Relaxed surfaces of Rh2Ge3Te3 (R-3)

Miller indices refer to the conventional cell with roughly a = 12.7 Å, c = 15.6 Å. A slab's termination, or an adsorbate's site, needn't be the most stable one. Unless it was free, the lattice is the bulk crystal's, which may come from another functional.

A (10-11) slab (24 Ge, 16 Rh and 24 Te atoms), relaxed in r2SCAN with the first 32 atoms held:
64
Lattice="8.9919 0 0 -0.0173 8.9919 0 0 0 31.0648" pbc="T T F"
Ge 7.532 2.961 11.674
Te 1.276 3.161 11.701
Te 7.664 5.865 11.703
Ge 1.408 6.065 11.731
Te 3.124 0.021 13.002
Te 4.506 3.22 13.052
Ge 6.011 8.983 13.14
Ge 4.455 5.958 13.253
Rh 6.781 2.206 13.887
Rh 2.225 6.688 13.925
Rh 2.196 2.281 14.028
Rh 6.632 6.791 13.962
Ge 0.003 1.46 14.646
Ge 1.519 4.51 14.756
Te 8.955 7.715 14.846
Te 7.61 4.483 14.903
Te 5.763 1.376 16.162
Ge 3.025 1.576 16.207
Ge 5.898 7.467 16.189
Te 3.16 7.668 16.235
Te 1.313 4.561 17.494
Te 8.96 1.328 17.55
Ge 7.404 4.534 17.64
Ge 8.92 7.583 17.75
Rh 2.291 2.253 18.435
Rh 6.726 6.763 18.369
Rh 6.698 2.355 18.472
Rh 2.141 6.837 18.509
Ge 4.468 3.085 19.144
Ge 2.912 0.061 19.257
Te 4.416 5.823 19.345
Te 5.816 0.031 19.395
Te 5.901 1.586 7
Te 3.062 7.685 7.136
Ge 5.961 7.611 7.159
Ge 3.44 1.221 7.673
Te 1.216 4.572 8.345
Te 8.967 1.266 8.564
Ge 7.524 4.579 8.883
Ge 8.898 7.712 9.124
Rh 6.705 6.828 9.357
Rh 2.299 2.259 9.457
Rh 6.69 2.397 9.471
Rh 2.085 6.853 9.525
Ge 4.468 3.147 10.15
Ge 2.898 0.035 10.294
Te 4.395 5.861 10.307
Te 5.789 0.062 10.376
Ge 7.488 3.037 20.632
Te 1.228 3.214 20.623
Te 7.612 5.896 20.707
Ge 1.381 6.104 20.719
Te 3.181 0.041 22.117
Ge 6.021 0.02 22.149
Te 4.499 3.251 22.063
Ge 4.451 5.97 22.23
Rh 6.831 2.272 22.76
Rh 2.115 2.361 22.837
Rh 2.181 6.688 22.841
Rh 6.681 6.767 22.863
Ge -0.002 1.41 23.207
Ge 1.384 4.521 23.522
Te 8.96 7.807 23.747
Te 7.62 4.49 23.956

A (10-11) slab (24 Ge, 16 Rh and 24 Te atoms), relaxed in r2SCAN:
64
Lattice="8.9919 0 0 -0.0173 8.9919 0 0 0 32.3257" pbc="T T F"
Te 0.096 2.621 7.527
Ge 1.972 4.645 7.637
Te 3.205 8.92 8.276
Te 4.508 3.259 8.382
Ge 5.861 8.938 8.892
Ge 4.499 5.786 9.16
Rh 6.899 2.116 9.38
Rh 2.148 2.252 9.454
Rh 2.293 6.528 9.462
Rh 6.6 6.767 9.615
Ge 0.048 1.332 10.207
Te -0.001 7.63 10.245
Ge 1.449 4.421 10.303
Te 7.64 4.432 10.326
Te 5.753 1.414 11.594
Ge 3.015 1.614 11.608
Ge 5.85 7.523 11.73
Te 3.123 7.696 11.695
Te 1.309 4.546 13.014
Te 8.983 1.289 13.062
Ge 7.416 4.527 13.073
Ge 8.943 7.551 13.201
Rh 2.314 2.242 13.899
Rh 6.714 2.349 13.929
Rh 6.744 6.756 13.854
Rh 2.167 6.827 13.984
Ge 4.487 3.078 14.61
Ge 2.949 0.048 14.709
Te 4.436 5.813 14.82
Te 5.838 0.025 14.874
Ge 7.524 2.959 16.128
Te 1.278 3.156 16.161
Te 7.662 5.87 16.164
Ge 1.416 6.068 16.198
Te 3.119 0.009 17.452
Te 4.504 3.213 17.506
Ge 5.991 8.978 17.617
Ge 4.453 5.949 17.716
Rh 6.773 2.2 18.342
Rh 2.227 6.678 18.396
Rh 6.626 6.784 18.427
Rh 2.196 2.271 18.472
Ge -0.003 1.475 19.125
Ge 1.524 4.5 19.253
Te 7.631 4.481 19.312
Te 8.949 7.737 19.264
Te 5.817 1.33 20.63
Ge 3.09 1.504 20.596
Ge 5.925 7.412 20.717
Te 3.187 7.613 20.732
Te 1.3 4.594 22
Ge 7.491 4.606 22.022
Te 8.941 1.397 22.08
Ge 8.892 7.695 22.119
Rh 2.34 2.259 22.711
Rh 6.647 2.499 22.864
Rh 6.792 6.774 22.871
Rh 2.041 6.91 22.946
Ge 4.441 3.241 23.166
Ge 3.079 0.088 23.434
Te 4.432 5.767 23.944
Te 5.735 0.106 24.05
Ge 6.968 4.381 24.688
Te 8.844 6.406 24.799

A (0001) slab (24 Ge, 16 Rh and 24 Te atoms), relaxed in r2SCAN:
64
Lattice="12.7043 0 0 -6.3521 11.0022 0 0 0 24.7636" pbc="T T F"
Te 1.288 9.175 7.225
Te -3.922 10.514 7.237
Te 0.638 5.668 7.486
Te 8.624 1.315 8.031
Te 7.251 6.802 8.112
Te 3.108 3.029 8.163
Rh 6.363 0.06 8.644
Rh -6.162 10.911 8.6
Rh 9.485 5.455 8.731
Rh 3.047 5.585 8.718
Ge 2.701 7.961 9.022
Ge -2.077 9.939 9.022
Ge -1 4.637 9.126
Ge 5.202 1.972 9.635
Ge 8.438 3.546 9.672
Ge 5.318 5.585 9.663
Ge 4.284 10.997 9.677
Ge 1.066 1.803 9.778
Ge -5.192 9.076 9.756
Ge 2.075 4.871 10.733
Ge -3.122 6.706 10.705
Ge 1.062 10.468 10.661
Rh 6.326 3.708 10.974
Rh -3.13 9.105 11.033
Rh 3.133 9.252 10.99
Rh 0.009 3.616 11.068
Te 3.104 0.754 11.29
Te 10.449 2.27 11.274
Te 5.452 8.004 11.255
Te 7.649 5.497 12.346
Te 7.195 1.682 12.407
Te 4.148 3.896 12.403
Te -1.297 5.505 12.417
Te 2.204 7.107 12.36
Te -0.843 9.32 12.356
Te 0.9 2.998 13.508
Te -4.097 8.732 13.49
Te 3.248 10.249 13.474
Rh 9.483 1.897 13.731
Rh 6.344 7.386 13.696
Rh 3.219 1.75 13.773
Rh 0.027 7.294 13.79
Ge 4.278 6.131 14.031
Ge 5.29 0.534 14.103
Ge 9.474 4.296 14.058
Ge 11.544 1.927 15.008
Ge 5.286 9.199 14.985
Ge 2.069 0.005 15.086
Ge 1.034 5.417 15.101
Ge -2.086 7.457 15.092
Ge 1.15 9.03 15.129
Ge 7.352 6.365 15.637
Ge 8.429 1.063 15.742
Ge 3.651 3.041 15.742
Rh 3.305 5.418 16.046
Rh -3.132 5.547 16.032
Rh -0.011 10.942 16.119
Rh 12.514 0.092 16.163
Te 3.244 7.973 16.601
Te -0.899 4.2 16.651
Te -2.272 9.688 16.733
Te 5.715 5.334 17.278
Te 10.274 0.489 17.526
Te 5.064 1.827 17.539

A (31-42) slab (48 Ge, 32 Rh and 48 Te atoms), relaxed in r2SCAN:
128
Lattice="8.9919 0 0 0.0692 28.4513 0 0 0 27.6843" pbc="T T F"
Ge 8.965 2.845 7.469
Rh 2.092 2.658 8.307
Rh 6.853 2.878 8.364
Te 9.028 25.793 8.902
Te 7.597 7.01 9.043
Te 5.994 21.27 8.996
Te 4.462 2.173 9.249
Ge 1.306 7.144 9.196
Te 1.238 10.376 9.308
Ge 4.537 11.724 9.393
Te 3.356 24.637 9.396
Ge 1.41 0.833 9.646
Te 4.551 9.039 9.638
Rh 2.384 12.706 9.746
Rh 6.713 12.678 9.729
Te 5.947 15.293 9.669
Ge 3.457 21.13 9.653
Rh 2.282 27.011 9.734
Te 7.666 0.945 9.787
Ge 3.292 14.95 9.802
Rh 6.792 26.954 9.752
Te 1.422 4.492 9.92
Te 3.124 18.556 9.863
Ge 7.574 4.397 10.043
Ge 7.679 10.555 9.998
Ge 5.972 18.514 10.066
Ge 5.895 24.815 10.053
Ge 4.551 27.897 10.09
Te 0.043 13.826 10.154
Ge 9.029 23.412 10.227
Rh 2.235 8.463 10.99
Rh 2.257 22.712 10.957
Rh 6.82 22.87 11.03
Rh 6.826 8.612 11.058
Te 9.006 17.295 11.585
Ge 4.541 3.331 11.799
Ge 0.043 8.081 11.963
Ge 2.952 12.714 12.018
Ge 1.635 26.998 11.991
Te 5.844 12.601 12.102
Te 7.786 26.865 12.101
Te 4.535 22.23 12.241
Te 1.316 1.871 12.297
Te 3.251 16.056 12.337
Rh 6.764 4.232 12.353
Rh 2.364 4.308 12.41
Ge 3.088 6.644 12.357
Ge 6.019 16.152 12.415
Rh 2.267 18.549 12.423
Rh 6.699 18.489 12.382
Ge 1.459 20.839 12.387
Ge 7.572 1.959 12.472
Te 4.56 0.544 12.617
Te 5.812 6.714 12.552
Te 7.741 20.898 12.556
Ge 8.982 14.686 12.734
Te 3.163 10.126 12.831
Ge 4.515 19.389 12.828
Te 1.41 24.385 12.807
Ge 6.034 9.98 12.94
Ge 7.545 24.248 12.945
Te 0.035 5.427 13.049
Rh 2.195 14.164 13.811
Rh 6.796 14.318 13.819
Rh 6.849 0.083 13.873
Rh 2.317 28.38 13.866
Te 9.009 8.82 14.635
Ge 3.01 4.268 14.744
Ge 1.568 18.451 14.739
Te 5.881 4.122 14.853
Te 7.703 18.314 14.877
Ge 4.598 23.31 14.857
Ge 0.131 28.013 14.951
Te 3.232 7.534 15.132
Te 4.484 13.704 15.067
Te 1.372 21.801 15.128
Ge 1.471 12.288 15.212
Ge 5.956 7.603 15.327
Rh 6.68 9.939 15.274
Rh 2.28 10.016 15.331
Ge 7.654 21.86 15.297
Rh 6.846 24.15 15.261
Rh 2.414 24.21 15.302
Ge 3.094 26.547 15.27
Te 5.862 26.642 15.347
Te 7.728 12.376 15.387
Te 4.578 20.468 15.443
Te 3.2 1.647 15.582
Te 1.328 15.834 15.583
Ge 6.091 1.533 15.666
Ge 9.001 6.166 15.722
Ge 7.478 15.701 15.693
Ge 4.502 10.917 15.886
Te 0.107 25.403 16.099
Rh 2.218 5.635 16.626
Rh 6.809 5.784 16.695
Rh 2.293 19.829 16.654
Rh 6.856 19.987 16.727
Te 0.009 0.421 17.53
Ge 0.084 19.286 17.458
Ge 1.47 9.85 17.641
Ge 4.562 14.802 17.595
Ge 3.218 17.884 17.631
Ge 3.141 24.185 17.619
Ge 1.365 3.693 17.686
Te 7.621 9.755 17.765
Te 5.989 24.143 17.821
Rh 6.66 1.541 17.938
Te 1.378 13.303 17.898
Rh 2.321 15.745 17.933
Ge 5.821 27.749 17.882
Rh 2.331 1.569 17.955
Te 4.492 5.208 18.046
Ge 7.634 13.414 18.039
Rh 6.831 15.688 17.95
Ge 5.656 21.568 18.031
Te 3.166 27.406 18.015
Ge 4.507 2.523 18.291
Te 5.757 18.062 18.288
Te 7.805 3.871 18.376
Te 4.582 12.074 18.436
Ge 7.738 7.104 18.489
Te 1.447 7.238 18.641
Te 3.119 21.429 18.688
Te 0.085 16.905 18.782
Rh 2.191 11.369 19.321
Rh 6.952 11.59 19.377
Ge 0.079 11.402 20.215

A (01-12) slab (24 Ge, 16 Rh and 24 Te atoms), relaxed in r2SCAN with the first 24 atoms held:
64
Lattice="8.9919 0 0 0 12.7043 0 0 0 26.3109" pbc="T T F"
Rh 2.325 3.166 11.445
Rh 2.26 9.492 11.399
Rh 6.732 3.213 11.544
Rh 6.667 9.538 11.497
Te 1.347 5.463 12.414
Te 3.142 11.787 12.392
Ge 4.502 3.253 12.535
Ge 7.439 5.34 12.498
Ge 6.045 11.669 12.468
Te 8.989 9.565 12.777
Ge 7.549 2.1 13.534
Ge 5.932 8.439 13.549
Te 1.294 2.222 13.696
Te 3.194 8.549 13.724
Rh 6.799 0 14.564
Te 4.451 5.045 14.615
Rh 6.761 6.399 14.591
Ge 0.02 11.64 14.572
Te 4.524 1.307 14.692
Rh 2.176 6.352 14.743
Ge 8.954 7.416 14.735
Rh 2.214 12.658 14.716
Te 7.681 4.13 15.611
Te 5.78 10.507 15.583
Ge 7.783 8.306 7.305
Te 1.5 8.609 7.296
Te 3.054 2.237 7.357
Ge 5.79 1.966 7.482
Te 4.442 11.328 8.2
Rh 6.721 0.003 8.437
Ge 0.099 5.425 8.393
Rh 6.928 6.324 8.355
Te 4.603 7.511 8.414
Rh 2.225 0.005 8.509
Rh 2.265 6.313 8.492
Ge 8.963 0.723 8.648
Te 5.793 4.122 9.174
Te 7.704 10.395 9.168
Ge 3.075 4.221 9.384
Ge 1.472 10.535 9.36
Te 0.01 3.064 10.115
Ge 4.488 9.441 10.324
Ge 2.987 1.056 10.486
Ge 1.576 7.385 10.475
Te 5.805 0.947 10.576
Te 7.675 7.265 10.567
Ge 1.428 4.237 15.748
Ge 3.041 10.621 15.707
Te 0.002 9.486 16.565
Ge 1.491 0.981 16.845
Ge 4.425 3.075 16.771
Ge 2.894 7.348 16.894
Te 7.65 0.873 16.952
Te 5.831 7.207 16.998
Rh 2.165 3.156 17.683
Rh 2.354 9.593 17.732
Rh 6.715 3.21 17.763
Rh 6.691 9.644 17.799
Ge 4.506 9.694 18.531
Ge 5.518 5.05 18.583
Ge 7.753 11.523 18.829
Te 1.578 11.879 18.9
Te 2.915 5.428 18.952
Te 8.96 3.493 19.09

A (10-11) slab (48 Ge, 32 Rh and 48 Te atoms), relaxed in r2SCAN:
128
Lattice="8.9919 0 0 0.0346 17.9838 0 0 0 32.3966" pbc="T T F"
Te 1.548 3.077 6.984
Te 7.65 5.895 7.138
Ge 7.596 3.006 7.185
Ge 1.193 5.555 7.648
Te 4.55 7.728 8.318
Te 4.619 16.692 8.446
Te 1.254 9.085 8.575
Te 1.28 17.936 8.617
Ge 4.567 1.455 8.87
Ge 4.546 10.415 8.888
Ge 7.683 0.053 9.174
Ge 7.658 9.062 9.155
Rh 6.81 2.249 9.378
Rh 2.383 2.273 9.435
Rh 2.243 6.694 9.419
Rh 6.83 6.867 9.525
Rh 2.388 11.238 9.578
Rh 6.706 11.171 9.562
Rh 2.334 15.716 9.556
Rh 6.823 15.894 9.646
Ge 3.128 4.512 10.118
Te 0.039 12.228 10.242
Ge 3.125 13.494 10.204
Ge 0.081 15.06 10.25
Te 5.839 4.562 10.306
Ge 0.022 6.111 10.284
Te 5.841 13.558 10.34
Te 0.051 3.201 10.353
Ge 2.904 1.429 11.638
Te 5.843 1.286 11.731
Ge 6.022 7.544 11.727
Te 3.175 7.688 11.663
Ge 2.988 10.433 11.699
Te 3.196 16.665 11.711
Te 5.857 10.28 11.788
Ge 6.052 16.542 11.789
Te 3.227 4.474 13.021
Te 0.031 5.866 13.007
Te 0.055 14.861 12.986
Ge 8.977 2.969 13.103
Ge 9.009 11.966 13.056
Te 3.257 13.468 13.071
Ge 5.963 4.523 13.229
Ge 5.997 13.515 13.252
Rh 2.197 2.196 13.862
Rh 6.696 6.747 13.921
Rh 2.217 11.197 13.892
Rh 6.79 2.347 13.958
Rh 2.295 6.79 14.011
Rh 6.827 11.345 13.977
Rh 6.727 15.738 13.957
Rh 2.315 15.78 14.036
Ge 1.475 8.984 14.646
Ge 1.487 17.97 14.645
Ge 4.521 7.463 14.748
Te 7.733 9.011 14.849
Ge 4.545 16.435 14.789
Te 7.715 0.024 14.858
Te 4.479 1.369 14.888
Te 4.504 10.368 14.916
Te 1.368 3.22 16.135
Ge 7.471 3.083 16.181
Te 7.684 5.821 16.236
Ge 1.58 5.966 16.196
Ge 7.498 12.07 16.201
Te 1.395 12.214 16.161
Ge 1.608 14.953 16.216
Te 7.711 14.816 16.262
Te 1.329 0.028 17.539
Te 4.574 7.667 17.48
Te 1.346 9.024 17.547
Te 4.6 16.667 17.508
Ge 4.534 1.601 17.607
Ge 4.558 10.572 17.649
Ge 7.592 0.065 17.752
Ge 7.604 9.052 17.751
Rh 2.351 2.297 18.44
Rh 6.764 2.256 18.361
Rh 2.252 6.69 18.42
Rh 6.783 11.245 18.386
Rh 2.288 15.689 18.438
Rh 6.861 6.839 18.505
Rh 2.383 11.289 18.476
Rh 6.882 15.839 18.535
Ge 3.081 4.521 19.145
Ge 3.115 13.512 19.168
Te 5.821 4.567 19.326
Ge 0.07 6.07 19.34
Ge 0.102 15.066 19.294
Te 0.032 3.174 19.411
Te 0.056 12.17 19.389
Te 5.852 13.562 19.376
Ge 3.026 1.494 20.607
Te 3.221 7.756 20.609
Te 5.882 1.371 20.685
Ge 6.09 7.603 20.698
Te 5.904 10.347 20.733
Ge 3.056 10.492 20.67
Te 3.235 16.75 20.665
Ge 6.174 16.607 20.758
Te 0.035 14.835 22.044
Ge 0.006 2.975 22.147
Te 3.238 4.477 22.057
Ge 0.064 11.924 22.113
Te 3.239 13.474 22.091
Ge 5.954 4.542 22.193
Te 0.048 5.807 22.155
Ge 5.951 13.524 22.278
Rh 2.255 2.141 22.751
Rh 6.745 2.32 22.84
Rh 6.691 6.797 22.819
Rh 2.372 6.865 22.835
Rh 2.248 11.169 22.872
Rh 6.835 11.342 22.977
Rh 2.268 15.786 23.019
Rh 6.695 15.762 22.962
Ge 1.361 -0.001 23.223
Ge 1.42 8.974 23.242
Ge 4.533 7.621 23.509
Ge 4.511 16.581 23.527
Te 7.798 0.1 23.779
Te 7.825 8.951 23.821
Te 4.46 1.344 23.95
Te 4.528 10.307 24.079
Ge 7.885 12.481 24.748
Ge 1.482 15.029 25.211
Te 1.428 12.141 25.259
Te 7.531 14.958 25.413
